Relaxed structures from a DFT study of Au on Mo's site in Mo (Im-3m)

They can include metastable forms and reference structures, such as a clean host or a free molecule. Learned potentials proposed many of the starting structures, and made any amorphous part.

A periodic cell (AuMo215), relaxed in r2SCAN:
216
Lattice="-9.4532 9.4532 9.4532 9.4532 -9.4532 9.4532 9.4532 9.4532 -9.4532" pbc="T T T"
Mo 7.837 7.837 -7.837
Mo 6.292 6.292 -6.292
Mo 9.453 6.295 -6.295
Mo 6.295 9.453 -6.295
Mo 4.727 4.727 -4.727
Mo 7.879 4.728 -4.728
Mo 11.027 4.728 -4.728
Mo 4.728 7.879 -4.728
Mo 7.879 7.879 -4.72
Mo 4.728 11.027 -4.728
Mo 3.161 3.161 -3.161
Mo 6.303 6.303 -3.151
Mo 6.302 3.15 -3.15
Mo 9.453 3.149 -3.149
Mo 12.604 3.15 -3.15
Mo 3.15 6.302 -3.15
Mo 9.453 6.302 -3.149
Mo 3.149 9.453 -3.149
Mo 6.302 9.453 -3.149
Mo 3.15 12.604 -3.15
Mo 1.617 1.617 -1.617
Mo 4.733 1.574 -1.574
Mo 7.879 1.575 -1.575
Mo 11.027 1.575 -1.575
Mo 14.173 1.574 -1.574
Mo 1.574 4.733 -1.574
Mo 4.725 4.725 -1.574
Mo 7.877 4.727 -1.576
Mo 11.029 4.727 -1.576
Mo 1.575 7.879 -1.575
Mo 4.727 7.877 -1.576
Mo 7.878 7.878 -1.574
Mo 1.575 11.027 -1.575
Mo 4.727 11.029 -1.576
Mo 1.574 14.173 -1.574
Au 0 0 0
Mo 3.104 0 0
Mo 6.285 0 0
Mo 9.453 0 0
Mo 12.621 0 0
Mo 15.802 0 0
Mo 0 3.104 0
Mo 3.158 3.158 0
Mo 6.304 3.151 0
Mo 9.453 3.151 0
Mo 12.603 3.151 0
Mo 0 6.285 0
Mo 3.151 6.304 0
Mo 6.304 6.304 0
Mo 9.453 6.302 0
Mo 0 9.453 0
Mo 3.151 9.453 0
Mo 6.302 9.453 0
Mo 0 12.621 0
Mo 3.151 12.603 0
Mo 0 15.802 0
Mo 1.617 -1.617 1.617
Mo 4.733 -1.574 1.574
Mo 7.879 -1.575 1.575
Mo 11.027 -1.575 1.575
Mo 14.173 -1.574 1.574
Mo -1.617 1.617 1.617
Mo 1.617 1.617 1.617
Mo 4.733 1.574 1.574
Mo 7.879 1.575 1.575
Mo 11.027 1.575 1.575
Mo 14.173 1.574 1.574
Mo -1.574 4.733 1.574
Mo 1.574 4.733 1.574
Mo 4.725 4.725 1.574
Mo 7.877 4.727 1.576
Mo 11.029 4.727 1.576
Mo -1.575 7.879 1.575
Mo 1.575 7.879 1.575
Mo 4.727 7.877 1.576
Mo 7.878 7.878 1.574
Mo -1.575 11.027 1.575
Mo 1.575 11.027 1.575
Mo 4.727 11.029 1.576
Mo -1.574 14.173 1.574
Mo 1.574 14.173 1.574
Mo 6.302 -3.15 3.15
Mo 9.453 -3.149 3.149
Mo 12.604 -3.15 3.15
Mo 0 0 3.104
Mo 6.302 3.15 3.15
Mo 9.453 3.149 3.149
Mo 12.604 3.15 3.15
Mo -3.15 6.302 3.15
Mo 3.15 6.302 3.15
Mo 9.453 6.302 3.149
Mo -3.149 9.453 3.149
Mo 3.149 9.453 3.149
Mo 6.302 9.453 3.149
Mo -3.15 12.604 3.15
Mo 3.15 12.604 3.15
Mo 3.161 -3.161 3.161
Mo 3.158 0 3.158
Mo 6.304 0 3.151
Mo 9.453 0 3.151
Mo 12.603 0 3.151
Mo -3.161 3.161 3.161
Mo 0 3.158 3.158
Mo 3.161 3.161 3.161
Mo 0 6.304 3.151
Mo 6.303 6.303 3.151
Mo 0 9.453 3.151
Mo 0 12.603 3.151
Mo 4.727 -4.727 4.727
Mo 7.879 -4.728 4.728
Mo 11.027 -4.728 4.728
Mo 1.574 -1.574 4.733
Mo 4.725 -1.574 4.725
Mo 7.877 -1.576 4.727
Mo 11.029 -1.576 4.727
Mo -1.574 1.574 4.733
Mo 1.574 1.574 4.733
Mo 4.725 1.574 4.725
Mo 7.877 1.576 4.727
Mo 11.029 1.576 4.727
Mo -4.727 4.727 4.727
Mo -1.574 4.725 4.725
Mo 1.574 4.725 4.725
Mo 4.727 4.727 4.727
Mo 7.879 4.728 4.728
Mo 11.027 4.728 4.728
Mo -4.728 7.879 4.728
Mo -1.576 7.877 4.727
Mo 1.576 7.877 4.727
Mo 4.728 7.879 4.728
Mo 7.879 7.879 4.72
Mo -4.728 11.027 4.728
Mo -1.576 11.029 4.727
Mo 1.576 11.029 4.727
Mo 4.728 11.027 4.728
Mo 6.292 -6.292 6.292
Mo 9.453 -6.295 6.295
Mo 6.303 -3.151 6.303
Mo 3.15 -3.15 6.302
Mo 9.453 -3.149 6.302
Mo 0 0 6.285
Mo 3.151 0 6.304
Mo 6.304 0 6.304
Mo 9.453 0 6.302
Mo -3.15 3.15 6.302
Mo 3.15 3.15 6.302
Mo 9.453 3.149 6.302
Mo 0 3.151 6.304
Mo 6.303 3.151 6.303
Mo -6.292 6.292 6.292
Mo -3.151 6.303 6.303
Mo 0 6.304 6.304
Mo 3.151 6.303 6.303
Mo 6.292 6.292 6.292
Mo 9.453 6.295 6.295
Mo -6.295 9.453 6.295
Mo -3.149 9.453 6.302
Mo 0 9.453 6.302
Mo 3.149 9.453 6.302
Mo 6.295 9.453 6.295
Mo 7.837 -7.837 7.837
Mo -7.837 7.837 7.837
Mo 7.837 7.837 7.837
Mo 4.728 -4.728 7.879
Mo 7.879 -4.72 7.879
Mo 1.575 -1.575 7.879
Mo 4.727 -1.576 7.877
Mo 7.878 -1.574 7.878
Mo -1.575 1.575 7.879
Mo 1.575 1.575 7.879
Mo 4.727 1.576 7.877
Mo 7.878 1.574 7.878
Mo -4.728 4.728 7.879
Mo -1.576 4.727 7.877
Mo 1.576 4.727 7.877
Mo 4.728 4.728 7.879
Mo 7.879 4.72 7.879
Mo -4.72 7.879 7.879
Mo -1.574 7.878 7.878
Mo 1.574 7.878 7.878
Mo 4.72 7.879 7.879
Mo 6.295 -6.295 9.453
Mo 3.149 -3.149 9.453
Mo 6.302 -3.149 9.453
Mo 0 0 9.453
Mo 3.151 0 9.453
Mo 6.302 0 9.453
Mo -3.149 3.149 9.453
Mo 3.149 3.149 9.453
Mo 6.302 3.149 9.453
Mo 0 3.151 9.453
Mo -6.295 6.295 9.453
Mo -3.149 6.302 9.453
Mo 0 6.302 9.453
Mo 3.149 6.302 9.453
Mo 6.295 6.295 9.453
Mo 4.728 -4.728 11.027
Mo 1.575 -1.575 11.027
Mo 4.727 -1.576 11.029
Mo -1.575 1.575 11.027
Mo 1.575 1.575 11.027
Mo 4.727 1.576 11.029
Mo -4.728 4.728 11.027
Mo -1.576 4.727 11.029
Mo 1.576 4.727 11.029
Mo 4.728 4.728 11.027
Mo 3.15 -3.15 12.604
Mo 0 0 12.621
Mo 3.151 0 12.603
Mo -3.15 3.15 12.604
Mo 3.15 3.15 12.604
Mo 0 3.151 12.603
Mo 1.574 -1.574 14.173
Mo -1.574 1.574 14.173
Mo 1.574 1.574 14.173
Mo 0 0 15.802
